Relaxed structures from a DFT study of Yb in place of Al at the 180° domain wall on (21-30) in wurtzite AlN

They can include metastable forms and reference structures, such as a clean host or a free molecule. Learned potentials proposed many of the starting structures, and made any amorphous part.

The defect with the wall at one place (Al107N108Yb), relaxed in r2SCAN+rVV10:
216
Lattice="9.9454 0 0 0 8.2116 0 -0.0002 2.931 27.5021" pbc="T T T"
N 2.643 0.242 0.372
N 7.615 0.242 0.373
Al 4.556 0.252 0.378
Al 9.529 0.252 0.377
N 0.157 1.982 0.709
Al 2.071 1.97 0.713
N 5.128 1.982 0.711
Al 7.042 1.97 0.714
N 2.641 5.529 1.392
Al 4.559 5.53 1.401
N 7.612 5.529 1.393
Al 9.532 5.53 1.397
N 0.171 7.277 1.702
Al 2.057 7.272 1.696
N 5.143 7.278 1.705
Al 7.029 7.273 1.696
N 2.656 2.591 2.381
Al 4.545 2.588 2.378
N 7.628 2.591 2.381
Al 9.517 2.588 2.373
N 0.171 4.34 2.711
Al 2.061 4.346 2.712
N 5.142 4.34 2.72
Al 7.032 4.346 2.712
N 2.652 7.867 3.391
Al 4.548 7.868 3.397
N 7.624 7.867 3.391
Al 9.52 7.869 3.392
N 0.167 1.413 3.723
Al 2.064 1.412 3.73
N 5.139 1.414 3.732
Al 7.036 1.412 3.731
N 2.655 4.932 4.404
Al 4.55 4.931 4.411
N 7.625 4.932 4.405
Al 9.522 4.932 4.397
N 0.168 6.689 4.735
Al 2.066 6.691 4.74
N 5.14 6.69 4.744
Al 7.038 6.692 4.741
N 2.656 1.999 5.42
Al 4.552 1.999 5.423
N 7.628 2 5.42
Al 9.525 1.998 5.411
N 0.171 3.756 5.733
Al 2.068 3.758 5.753
N 5.141 3.757 5.761
Al 7.036 3.758 5.754
N 2.656 7.278 6.433
Al 4.553 7.277 6.437
N 7.628 7.279 6.433
Al 9.526 7.277 6.426
N 0.171 0.821 6.756
Al 2.068 0.824 6.769
N 5.143 0.825 6.776
Al 7.041 0.826 6.772
N 2.663 4.346 7.442
N 7.626 4.347 7.444
Al 9.524 4.347 7.412
Al 4.557 4.345 7.454
N 0.171 6.095 7.769
Al 2.069 6.101 7.78
N 5.143 6.106 7.79
Al 7.037 6.105 7.782
Al 9.534 1.41 8.444
N 2.657 1.409 8.462
Al 4.554 1.412 8.468
N 7.634 1.412 8.464
N 0.175 3.179 8.737
Al 2.071 3.171 8.787
N 5.148 3.169 8.809
Al 7.041 3.169 8.794
N 2.662 6.687 9.475
Al 4.551 6.689 9.486
N 7.633 6.692 9.475
Al 9.524 6.671 9.462
N 0.179 8.408 9.769
Al 2.069 8.44 9.814
N 5.149 8.447 9.822
Al 7.036 8.447 9.815
Al 9.53 3.773 10.416
N 2.686 3.766 10.477
Al 4.565 3.768 10.508
N 7.64 3.769 10.489
N 0.16 5.513 10.818
Al 2.085 5.505 10.808
N 5.131 5.515 10.818
Al 7.05 5.518 10.808
Al 9.536 9.039 11.415
N 2.671 9.035 11.481
Al 4.578 9.062 11.502
N 7.62 9.054 11.484
N 0.226 2.52 11.583
Al 2.109 2.56 11.784
Al 7.067 2.578 11.82
N 5.166 2.59 11.852
N 2.178 6.11 12.592
Al 5.224 6.132 12.594
N 7.127 6.139 12.582
Al 0.261 6.194 12.59
Al 2.743 7.847 12.938
N 4.654 7.857 12.945
Al 7.725 7.863 12.939
N 9.646 7.931 12.928
Yb 0.028 3.161 13.599
N 2.264 3.158 13.57
Al 5.246 3.181 13.633
N 7.263 3.181 13.631
Al 2.773 4.918 13.916
N 4.674 4.938 13.94
Al 7.679 5.02 13.959
N 9.535 5.199 13.987
N 2.157 8.447 14.622
Al 5.229 8.436 14.622
N 7.111 8.422 14.624
Al 0.259 8.399 14.671
Al 2.766 1.996 14.944
Al 7.672 1.946 15.042
N 4.673 1.995 14.967
N 9.525 1.822 15.183
N 2.165 5.506 15.626
Al 0.264 5.547 15.679
Al 5.216 5.523 15.658
N 7.101 5.523 15.671
Al 2.741 7.273 15.985
N 4.632 7.281 15.988
Al 7.721 7.272 16.004
N 9.614 7.263 16.047
Al 0.257 2.545 16.735
N 2.159 2.571 16.653
Al 5.214 2.584 16.682
N 7.098 2.585 16.702
Al 2.734 4.337 16.994
N 4.628 4.343 17.002
Al 7.71 4.34 17.006
N 9.615 4.325 16.998
Al 0.255 7.866 17.714
N 2.153 7.858 17.681
Al 5.226 7.863 17.682
N 7.123 7.867 17.688
Al 2.741 9.616 18.021
N 4.633 9.617 18.026
Al 7.715 9.621 18.044
N 9.611 9.612 18.092
Al 0.252 4.924 18.7
N 2.149 4.926 18.689
Al 5.228 4.928 18.694
N 7.127 4.929 18.699
Al 2.742 6.684 19.033
N 4.64 6.686 19.033
Al 7.714 6.688 19.039
N 9.611 6.679 19.05
N 2.157 10.208 19.716
Al 5.226 10.207 19.717
N 7.121 10.209 19.728
Al 0.261 10.207 19.751
Al 2.744 3.756 20.046
N 4.64 3.757 20.047
Al 7.715 3.756 20.053
N 9.612 3.756 20.058
Al 0.257 7.272 20.736
N 2.155 7.274 20.725
Al 5.23 7.274 20.726
N 7.127 7.276 20.729
Al 2.746 9.032 21.067
N 4.641 9.032 21.067
Al 7.716 9.033 21.074
N 9.614 9.028 21.087
Al 0.259 4.344 21.745
N 2.156 4.343 21.738
Al 5.231 4.342 21.739
N 7.128 4.344 21.742
Al 2.746 6.101 22.077
N 4.643 6.1 22.076
Al 7.718 6.101 22.08
N 9.614 6.099 22.085
Al 0.26 9.62 22.77
N 2.158 9.622 22.758
Al 5.231 9.62 22.759
N 7.128 9.622 22.763
Al 2.748 3.17 23.087
N 4.644 3.169 23.089
Al 7.721 3.17 23.09
N 9.617 3.169 23.094
Al 0.262 6.688 23.771
N 2.159 6.687 23.768
Al 5.234 6.688 23.766
N 7.131 6.687 23.77
Al 2.751 8.443 24.103
N 4.646 8.444 24.108
Al 7.723 8.443 24.106
N 9.618 8.443 24.115
Al 0.265 3.755 24.787
N 2.155 3.76 24.778
Al 5.237 3.755 24.784
N 7.128 3.76 24.78
Al 2.753 5.512 25.121
N 4.643 5.51 25.116
Al 7.726 5.512 25.122
N 9.615 5.509 25.119
Al 0.269 9.04 25.806
N 2.155 9.035 25.795
Al 5.241 9.04 25.802
N 7.126 9.035 25.796
Al 2.739 10.783 26.098
N 4.658 10.784 26.105
Al 7.711 10.783 26.099
N 9.63 10.784 26.106
Al 0.255 6.13 26.785
N 2.17 6.119 26.787
Al 5.227 6.13 26.785
N 7.141 6.118 26.788
Al 2.743 7.849 27.12
Al 7.713 7.848 27.121
N 4.656 7.859 27.126
N 9.627 7.858 27.125

The defect with the wall at one place (Al107N108Yb), relaxed in r2SCAN+rVV10:
216
Lattice="9.9454 0 0 0 8.2116 0 -0.0002 2.931 27.5021" pbc="T T T"
N 2.643 0.242 0.373
N 7.615 0.242 0.373
Al 4.556 0.252 0.378
Al 9.529 0.253 0.378
N 0.157 1.982 0.709
Al 2.071 1.971 0.714
N 5.128 1.982 0.712
Al 7.042 1.971 0.714
N 2.641 5.529 1.392
Al 4.559 5.53 1.4
N 7.612 5.529 1.392
Al 9.531 5.531 1.396
N 0.171 7.278 1.702
Al 2.056 7.273 1.696
N 5.143 7.278 1.705
Al 7.028 7.273 1.696
N 2.655 2.591 2.382
Al 4.544 2.589 2.378
N 7.627 2.592 2.381
Al 9.517 2.589 2.373
N 0.17 4.341 2.711
Al 2.06 4.347 2.711
N 5.142 4.341 2.72
Al 7.031 4.347 2.711
N 2.652 7.868 3.391
Al 4.547 7.869 3.397
N 7.624 7.868 3.39
Al 9.52 7.869 3.392
N 0.166 1.413 3.724
Al 2.063 1.412 3.731
N 5.138 1.415 3.732
Al 7.035 1.413 3.731
N 2.654 4.934 4.404
Al 4.548 4.933 4.41
N 7.624 4.934 4.404
Al 9.52 4.934 4.396
N 0.166 6.69 4.736
Al 2.065 6.692 4.741
N 5.139 6.692 4.744
Al 7.037 6.693 4.74
N 2.655 2 5.42
Al 4.551 2 5.423
N 7.626 2.001 5.42
Al 9.524 1.999 5.412
N 0.169 3.757 5.731
Al 2.066 3.76 5.751
N 5.14 3.758 5.758
Al 7.034 3.76 5.751
N 2.654 7.279 6.434
Al 4.551 7.28 6.436
N 7.627 7.281 6.432
Al 9.525 7.279 6.427
N 0.169 0.824 6.759
Al 2.066 0.826 6.771
N 5.141 0.827 6.777
Al 7.039 0.827 6.772
N 2.661 4.347 7.439
Al 4.554 4.346 7.45
N 7.624 4.349 7.439
Al 9.521 4.348 7.409
N 0.17 6.095 7.769
Al 2.068 6.101 7.785
N 5.14 6.106 7.789
Al 7.035 6.106 7.78
Al 9.533 1.412 8.449
N 2.655 1.414 8.466
Al 4.553 1.414 8.47
N 7.632 1.415 8.465
N 0.173 3.184 8.735
Al 2.068 3.178 8.787
N 5.146 3.174 8.805
Al 7.039 3.174 8.79
N 2.654 6.683 9.48
Al 4.548 6.694 9.481
N 7.627 6.689 9.47
Al 9.524 6.672 9.457
N 0.172 8.411 9.772
Al 2.067 8.44 9.809
Al 7.037 8.448 9.809
N 5.144 8.452 9.824
Al 9.528 3.77 10.414
N 2.68 3.775 10.475
Al 4.564 3.765 10.502
N 7.635 3.774 10.482
N 0.163 5.52 10.849
N 5.141 5.522 10.836
Al 7.026 5.526 10.825
Al 2.065 5.518 10.85
Al 9.527 9.018 11.445
N 2.679 9.021 11.504
Al 4.557 9.048 11.524
N 7.635 9.041 11.507
N 0.221 2.513 11.575
Al 2.109 2.564 11.775
N 5.16 2.588 11.843
Al 7.067 2.583 11.81
N 2.652 6.12 12.525
Al 4.569 6.14 12.513
N 7.573 6.149 12.489
Al 9.492 6.213 12.504
N 0.16 7.928 12.852
Al 2.078 7.862 12.855
N 5.118 7.877 12.863
Al 7.026 7.877 12.851
Yb 0.036 3.165 13.593
N 2.263 3.152 13.566
Al 5.252 3.183 13.624
N 7.257 3.176 13.623
Al 2.767 4.895 13.952
N 4.7 4.926 13.956
Al 7.662 5.003 13.98
N 9.551 5.178 14.02
N 2.175 8.446 14.646
Al 0.249 8.398 14.696
Al 5.21 8.444 14.655
N 7.118 8.423 14.651
Al 2.769 1.987 14.939
Al 7.676 1.939 15.034
N 4.671 2 14.964
N 9.527 1.824 15.177
N 2.167 5.505 15.635
Al 0.272 5.543 15.687
Al 5.223 5.521 15.656
N 7.101 5.527 15.676
Al 2.745 7.271 15.984
N 4.63 7.273 15.991
Al 7.726 7.273 16.001
N 9.616 7.258 16.054
Al 0.26 2.545 16.733
N 2.162 2.571 16.651
Al 5.218 2.586 16.68
N 7.102 2.586 16.697
Al 2.739 4.333 17.001
N 4.632 4.343 17.005
Al 7.715 4.338 17.009
N 9.618 4.323 17.006
Al 0.259 7.865 17.72
N 2.156 7.855 17.683
Al 5.23 7.86 17.685
N 7.126 7.864 17.69
Al 2.743 9.614 18.019
N 4.636 9.616 18.023
Al 7.717 9.62 18.041
N 9.614 9.611 18.09
Al 0.255 4.922 18.704
N 2.152 4.924 18.693
Al 5.231 4.927 18.696
N 7.13 4.928 18.7
Al 2.745 6.683 19.035
N 4.642 6.685 19.035
Al 7.717 6.687 19.041
N 9.614 6.677 19.053
N 2.16 10.206 19.716
Al 5.229 10.206 19.716
N 7.124 10.208 19.727
Al 0.263 10.206 19.751
Al 2.747 3.754 20.048
N 4.643 3.755 20.048
Al 7.717 3.754 20.054
N 9.615 3.754 20.061
Al 0.26 7.271 20.738
N 2.158 7.273 20.727
Al 5.233 7.273 20.727
N 7.129 7.275 20.731
Al 2.748 9.031 21.067
N 4.644 9.031 21.067
Al 7.719 9.032 21.073
N 9.616 9.027 21.087
Al 0.261 4.343 21.747
N 2.158 4.342 21.739
Al 5.233 4.341 21.739
N 7.129 4.343 21.743
Al 2.748 6.1 22.078
N 4.644 6.099 22.077
Al 7.72 6.1 22.081
N 9.616 6.098 22.087
Al 0.262 9.619 22.77
N 2.16 9.621 22.758
Al 5.233 9.62 22.758
N 7.13 9.622 22.762
Al 2.75 3.169 23.088
N 4.645 3.168 23.09
Al 7.722 3.169 23.09
N 9.618 3.168 23.095
Al 0.263 6.688 23.772
N 2.16 6.686 23.769
Al 5.236 6.688 23.767
N 7.132 6.686 23.77
Al 2.752 8.443 24.103
N 4.647 8.444 24.108
Al 7.724 8.443 24.106
N 9.619 8.443 24.115
Al 0.266 3.755 24.787
N 2.156 3.76 24.779
Al 5.238 3.754 24.784
N 7.129 3.76 24.78
Al 2.754 5.512 25.122
N 4.644 5.509 25.117
Al 7.727 5.512 25.123
N 9.616 5.509 25.119
Al 0.27 9.04 25.806
N 2.155 9.034 25.795
Al 5.242 9.04 25.802
N 7.127 9.035 25.796
Al 2.74 10.783 26.098
N 4.659 10.784 26.106
Al 7.711 10.782 26.099
N 9.631 10.784 26.107
Al 0.256 6.13 26.785
N 2.17 6.119 26.788
Al 5.228 6.13 26.785
N 7.142 6.118 26.788
Al 2.743 7.849 27.12
Al 7.714 7.848 27.12
N 4.656 7.859 27.126
N 9.627 7.858 27.125

The defect with the wall at one place (Al107N108Yb), relaxed in r2SCAN+rVV10:
216
Lattice="9.9454 0 0 0 8.2116 0 -0.0002 2.931 27.5021" pbc="T T T"
N 2.647 0.242 0.375
N 7.619 0.241 0.375
Al 4.56 0.252 0.38
Al 9.532 0.252 0.379
N 0.16 1.982 0.711
Al 2.074 1.97 0.715
N 5.132 1.982 0.712
Al 7.046 1.97 0.715
N 2.644 5.529 1.393
Al 4.563 5.53 1.401
N 7.615 5.529 1.394
Al 9.535 5.531 1.398
N 0.174 7.278 1.704
Al 2.06 7.273 1.697
N 5.147 7.278 1.707
Al 7.032 7.273 1.698
N 2.658 2.592 2.382
Al 4.547 2.589 2.378
N 7.63 2.592 2.383
Al 9.52 2.589 2.374
N 0.173 4.341 2.713
Al 2.063 4.347 2.712
N 5.145 4.341 2.721
Al 7.035 4.347 2.714
N 2.654 7.869 3.392
Al 4.55 7.87 3.398
N 7.626 7.868 3.393
Al 9.522 7.87 3.394
N 0.169 1.414 3.725
Al 2.065 1.413 3.731
N 5.141 1.415 3.732
Al 7.037 1.413 3.733
N 2.657 4.935 4.404
Al 4.551 4.933 4.41
N 7.627 4.934 4.407
Al 9.523 4.934 4.399
N 0.169 6.691 4.738
Al 2.067 6.693 4.741
N 5.141 6.692 4.746
Al 7.039 6.693 4.744
N 2.657 2.002 5.42
Al 4.553 2.001 5.422
N 7.628 2.002 5.422
Al 9.525 2 5.412
N 0.171 3.759 5.735
Al 2.068 3.761 5.751
N 5.143 3.759 5.758
Al 7.037 3.76 5.757
N 2.657 7.282 6.434
Al 4.553 7.28 6.438
N 7.628 7.28 6.438
Al 9.526 7.279 6.429
N 0.172 0.825 6.758
Al 2.067 0.828 6.77
N 5.143 0.828 6.775
Al 7.04 0.827 6.774
Al 4.557 4.348 7.448
N 7.625 4.348 7.448
N 2.663 4.351 7.438
Al 9.521 4.35 7.413
N 0.171 6.097 7.772
Al 2.07 6.104 7.782
N 5.143 6.107 7.791
Al 7.038 6.105 7.789
Al 9.532 1.412 8.447
N 2.655 1.419 8.464
Al 4.554 1.416 8.467
N 7.634 1.413 8.466
N 0.17 3.183 8.739
Al 2.066 3.182 8.785
N 5.15 3.174 8.801
Al 7.043 3.171 8.803
N 2.659 6.692 9.476
Al 4.557 6.694 9.484
N 7.629 6.687 9.485
Al 9.526 6.674 9.462
N 0.171 8.416 9.771
Al 2.065 8.447 9.806
N 5.146 8.454 9.817
Al 7.039 8.451 9.814
Al 9.525 3.766 10.42
N 2.684 3.787 10.466
Al 4.568 3.776 10.486
N 7.623 3.754 10.507
N 0.163 5.521 10.847
Al 2.068 5.527 10.834
N 5.152 5.528 10.844
Al 7.045 5.518 10.843
Al 9.519 9.027 11.441
N 2.683 9.027 11.5
Al 4.561 9.03 11.515
N 7.622 9.042 11.513
N 0.259 2.515 11.581
Al 2.111 2.573 11.765
N 5.109 2.592 11.858
Al 7.013 2.582 11.876
N 2.677 6.139 12.517
Al 4.554 6.129 12.535
Al 9.514 6.186 12.538
N 7.624 6.1 12.55
N 0.143 7.936 12.84
Al 2.067 7.881 12.842
N 5.134 7.869 12.856
Al 7.049 7.859 12.858
N 2.523 3.191 13.537
Al 4.529 3.198 13.538
Yb 9.748 3.18 13.549
N 7.52 3.152 13.583
N 5.077 4.94 13.887
Al 7.012 4.909 13.886
Al 2.129 5.019 13.9
N 0.243 5.205 13.929
N 2.161 8.43 14.645
N 7.125 8.425 14.65
Al 5.217 8.462 14.641
Al 0.243 8.388 14.687
Al 7.687 1.937 15.025
Al 2.714 1.96 14.997
N 4.619 1.989 14.974
N 9.574 1.825 15.18
N 2.225 5.526 15.709
Al 5.204 5.528 15.68
N 7.122 5.511 15.666
Al 0.301 5.556 15.731
Al 2.768 7.281 15.998
N 4.646 7.288 15.987
Al 7.721 7.253 15.986
N 9.605 7.252 16.046
Al 0.261 2.547 16.741
N 2.154 2.579 16.678
Al 5.226 2.582 16.659
N 7.109 2.578 16.685
Al 2.763 4.332 17.021
N 4.647 4.333 17.011
Al 7.719 4.335 16.991
N 9.621 4.323 17.004
Al 0.258 7.868 17.715
N 2.158 7.865 17.69
Al 5.241 7.864 17.686
N 7.133 7.857 17.684
Al 2.751 9.616 18.035
N 4.644 9.62 18.021
Al 7.718 9.614 18.036
N 9.613 9.61 18.093
Al 0.262 4.92 18.709
N 2.159 4.922 18.706
Al 5.244 4.924 18.7
N 7.14 4.923 18.695
Al 2.749 6.684 19.037
N 4.648 6.683 19.031
Al 7.724 6.683 19.036
N 9.621 6.676 19.051
N 2.164 10.208 19.726
Al 5.235 10.206 19.715
N 7.129 10.205 19.724
Al 0.267 10.204 19.753
Al 2.753 3.754 20.058
N 4.649 3.754 20.051
Al 7.723 3.751 20.052
N 9.62 3.752 20.063
Al 0.265 7.27 20.738
N 2.163 7.273 20.73
Al 5.238 7.272 20.725
N 7.135 7.271 20.728
Al 2.754 9.03 21.072
N 4.649 9.03 21.066
Al 7.723 9.03 21.071
N 9.62 9.025 21.089
Al 0.266 4.341 21.75
N 2.163 4.342 21.746
Al 5.239 4.34 21.742
N 7.135 4.341 21.742
Al 2.753 6.099 22.081
N 4.65 6.098 22.078
Al 7.725 6.098 22.08
N 9.621 6.097 22.086
Al 0.266 9.617 22.771
N 2.165 9.62 22.762
Al 5.238 9.618 22.759
N 7.135 9.62 22.762
Al 2.755 3.168 23.093
N 4.65 3.167 23.092
Al 7.727 3.167 23.09
N 9.623 3.167 23.097
Al 0.268 6.687 23.773
N 2.165 6.686 23.771
Al 5.24 6.687 23.767
N 7.137 6.685 23.77
Al 2.757 8.442 24.106
N 4.652 8.443 24.109
Al 7.728 8.441 24.106
N 9.624 8.441 24.117
Al 0.27 3.754 24.789
N 2.161 3.759 24.782
Al 5.243 3.753 24.786
N 7.133 3.759 24.781
Al 2.759 5.511 25.124
N 4.648 5.508 25.117
Al 7.731 5.511 25.123
N 9.62 5.508 25.12
Al 0.274 9.039 25.807
N 2.159 9.034 25.797
Al 5.246 9.039 25.803
N 7.131 9.034 25.797
Al 2.744 10.782 26.101
N 4.663 10.783 26.107
Al 7.715 10.782 26.1
N 9.634 10.783 26.109
Al 0.259 6.13 26.786
N 2.174 6.118 26.789
Al 5.232 6.13 26.785
N 7.146 6.118 26.789
Al 2.747 7.848 27.122
Al 7.717 7.848 27.122
N 4.66 7.859 27.127
N 9.631 7.858 27.127

The defect with the wall at one place (Al107N108Yb), relaxed in r2SCAN+rVV10:
216
Lattice="9.9454 0 0 0 8.2116 0 -0.0002 2.931 27.5021" pbc="T T T"
N 2.647 0.241 0.375
N 7.619 0.241 0.374
Al 4.561 0.253 0.381
Al 9.533 0.253 0.379
N 0.159 1.982 0.711
Al 2.074 1.97 0.715
N 5.132 1.983 0.713
Al 7.046 1.97 0.715
N 2.643 5.529 1.394
Al 4.562 5.53 1.403
N 7.614 5.528 1.393
Al 9.534 5.531 1.399
N 0.173 7.278 1.704
Al 2.058 7.272 1.698
N 5.145 7.279 1.708
Al 7.03 7.272 1.697
N 2.656 2.591 2.384
Al 4.545 2.589 2.379
N 7.628 2.591 2.384
Al 9.518 2.589 2.376
N 0.17 4.341 2.715
Al 2.06 4.346 2.714
N 5.142 4.341 2.722
Al 7.032 4.346 2.714
N 2.651 7.867 3.393
Al 4.546 7.869 3.399
N 7.623 7.867 3.393
Al 9.519 7.869 3.395
N 0.165 1.413 3.727
Al 2.061 1.412 3.733
N 5.137 1.414 3.734
Al 7.033 1.412 3.734
N 2.651 4.933 4.407
Al 4.546 4.932 4.412
N 7.622 4.932 4.408
Al 9.518 4.933 4.402
N 0.163 6.69 4.739
Al 2.062 6.691 4.742
N 5.136 6.691 4.746
Al 7.034 6.692 4.744
N 2.65 2 5.423
Al 4.546 1.999 5.424
N 7.622 2 5.423
Al 9.519 1.999 5.415
N 0.164 3.757 5.74
Al 2.061 3.759 5.755
N 5.136 3.757 5.76
Al 7.031 3.758 5.757
N 2.649 7.279 6.435
Al 4.545 7.279 6.438
N 7.621 7.279 6.437
Al 9.519 7.278 6.43
N 0.163 0.823 6.762
Al 2.06 0.826 6.773
N 5.134 0.826 6.778
Al 7.032 0.826 6.774
N 2.652 4.346 7.443
N 7.617 4.346 7.447
Al 9.514 4.347 7.42
Al 4.546 4.345 7.45
N 0.162 6.096 7.774
Al 2.06 6.102 7.784
N 5.134 6.104 7.79
Al 7.029 6.104 7.787
N 2.646 1.415 8.468
Al 4.543 1.413 8.469
N 7.622 1.412 8.466
Al 9.521 1.41 8.45
N 0.159 3.179 8.752
Al 2.055 3.177 8.793
N 5.136 3.172 8.804
Al 7.031 3.171 8.8
N 2.648 6.689 9.476
Al 4.545 6.69 9.482
N 7.618 6.687 9.481
Al 9.514 6.676 9.462
N 0.159 8.42 9.781
Al 2.056 8.444 9.814
N 5.135 8.449 9.82
Al 7.03 8.448 9.816
Al 9.518 3.762 10.435
N 2.659 3.779 10.478
Al 4.542 3.771 10.49
N 7.612 3.755 10.501
N 0.15 5.521 10.84
Al 2.054 5.525 10.834
N 5.139 5.524 10.842
Al 7.032 5.52 10.837
N 2.66 9.017 11.508
Al 4.542 9.026 11.513
N 7.611 9.041 11.513
Al 9.515 9.028 11.452
N 0.235 2.528 11.634
Al 2.094 2.571 11.801
Al 6.97 2.579 11.84
N 5.077 2.586 11.854
N 2.658 6.13 12.515
Al 4.537 6.121 12.53
N 7.615 6.105 12.54
Al 9.515 6.168 12.531
N 0.151 7.924 12.863
Al 2.048 7.875 12.878
N 5.149 7.868 12.878
Al 7.036 7.868 12.883
N 2.573 3.168 13.566
Al 4.509 3.177 13.572
N 7.425 3.165 13.56
Yb 9.583 3.17 13.584
N 5.047 4.945 13.89
Al 6.966 4.936 13.863
Al 2.122 4.987 13.891
N 0.234 5.165 13.915
N 2.66 8.428 14.556
Al 9.535 8.415 14.599
Al 4.559 8.457 14.557
N 7.607 8.456 14.569
N 5.058 1.993 14.927
Al 6.97 1.963 14.907
Al 2.123 1.943 14.96
N 0.245 1.825 15.094
N 7.12 5.505 15.649
N 2.221 5.52 15.699
Al 5.206 5.53 15.68
Al 0.306 5.564 15.711
Al 7.697 7.233 16.012
Al 2.767 7.256 16.023
N 4.677 7.273 16.014
N 9.604 7.242 16.053
N 2.232 2.598 16.727
Al 5.207 2.591 16.711
N 7.131 2.578 16.678
Al 0.311 2.565 16.769
Al 2.785 4.343 17.023
N 4.662 4.347 17.019
Al 7.733 4.324 16.973
N 9.633 4.324 16.99
Al 0.271 7.873 17.693
N 2.166 7.872 17.688
Al 5.255 7.865 17.688
N 7.139 7.863 17.686
Al 2.777 9.618 18.046
N 4.66 9.612 18.042
Al 7.731 9.622 18.015
N 9.622 9.615 18.072
Al 0.272 4.93 18.701
N 2.168 4.934 18.707
Al 5.26 4.934 18.705
N 7.157 4.926 18.683
Al 2.759 6.69 19.042
N 4.658 6.688 19.038
Al 7.738 6.686 19.035
N 9.634 6.687 19.043
Al 0.276 10.205 19.745
N 2.173 10.208 19.731
Al 5.253 10.208 19.726
N 7.145 10.207 19.715
N 4.661 3.757 20.05
Al 7.735 3.755 20.044
Al 2.761 3.758 20.055
N 9.632 3.756 20.053
Al 0.275 7.274 20.733
N 2.172 7.278 20.732
Al 5.248 7.275 20.729
N 7.145 7.274 20.725
Al 2.763 9.034 21.077
N 4.659 9.033 21.072
Al 7.733 9.033 21.067
N 9.629 9.029 21.083
Al 0.275 4.344 21.744
N 2.172 4.345 21.745
Al 5.248 4.343 21.742
N 7.145 4.343 21.736
Al 2.761 6.102 22.081
N 4.658 6.1 22.079
Al 7.733 6.101 22.078
N 9.63 6.1 22.082
Al 0.273 9.62 22.768
N 2.171 9.623 22.765
Al 5.246 9.621 22.763
N 7.144 9.622 22.759
Al 2.762 3.17 23.092
N 4.657 3.17 23.092
Al 7.734 3.17 23.087
N 9.63 3.17 23.093
Al 0.273 6.689 23.77
N 2.171 6.687 23.771
Al 5.247 6.689 23.768
N 7.143 6.686 23.768
Al 2.762 8.443 24.108
N 4.657 8.445 24.111
Al 7.734 8.443 24.104
N 9.629 8.444 24.114
Al 0.275 3.755 24.787
N 2.165 3.761 24.782
Al 5.248 3.755 24.787
N 7.138 3.76 24.778
Al 2.763 5.512 25.124
N 4.652 5.51 25.118
Al 7.735 5.512 25.122
N 9.624 5.51 25.119
Al 0.277 9.04 25.806
N 2.162 9.035 25.798
Al 5.25 9.04 25.805
N 7.134 9.034 25.795
Al 2.746 10.783 26.101
N 4.666 10.785 26.108
Al 7.718 10.783 26.098
N 9.637 10.785 26.107
Al 0.261 6.131 26.786
N 2.176 6.119 26.79
Al 5.234 6.131 26.787
N 7.148 6.118 26.788
Al 2.748 7.848 27.123
Al 7.719 7.848 27.121
N 4.661 7.86 27.128
N 9.632 7.859 27.127
